Relaxed crystal structures

AgGeSiP3 (Cm), relaxed in r2SCAN:
{"group": "Cm", "cell": {"a": 12.743, "b": 3.753, "c": 5.608, "beta": 115.89}, "sites": [["Ag", "2a", 0, 0, 0], ["Ge", "2a", 0.3336, 0, 0.3368], ["Si", "2a", 0.6635, 0, 0.665], ["P", "2a", 0.1735, 0, 0.9139], ["P", "2a", 0.5033, 0, 0.2928], ["P", "2a", 0.8218, 0, 0.5803]]}

AgGeSiP3 (Cc), relaxed in r2SCAN:
{"group": "Cc", "cell": {"a": 6.619, "b": 11.658, "c": 6.555, "beta": 107.38}, "sites": [["Ag", "4a", 0, 0.0819, 0], ["Si", "4a", 0.0125, 0.417, -0.0067], ["Ge", "4a", -0.0141, 0.7449, -0.0121], ["P", "4a", 0.3866, 0.0743, 0.1262], ["P", "4a", 0.3591, 0.4052, 0.1092], ["P", "4a", 0.3652, 0.7621, 0.1071]]}

Cd2Ge2AsP3 (C2), relaxed in r2SCAN:
{"group": "C2", "cell": {"a": 12.357, "b": 5.797, "c": 5.834, "beta": 117.71}, "sites": [["Cd", "4c", 0.1293, 0, 0.8706], ["Ge", "4c", 0.1266, 0.4874, 0.3812], ["As", "2a", 0, 0.7151, 0], ["P", "2b", 0, 0.2738, 0.5], ["P", "4c", 0.2495, 0.2395, 0.2846]]}

CdZnGe2P4 (I-4), relaxed in r2SCAN:
{"group": "I-4", "cell": {"a": 5.594, "c": 10.817}, "sites": [["Cd", "2a", 0, 0, 0], ["Zn", "2c", 0, 0.5, 0.25], ["Ge", "2b", 0, 0, 0.5], ["Ge", "2d", 0, 0.5, 0.75], ["P", "8g", 0.2311, 0.2379, 0.6302]]}
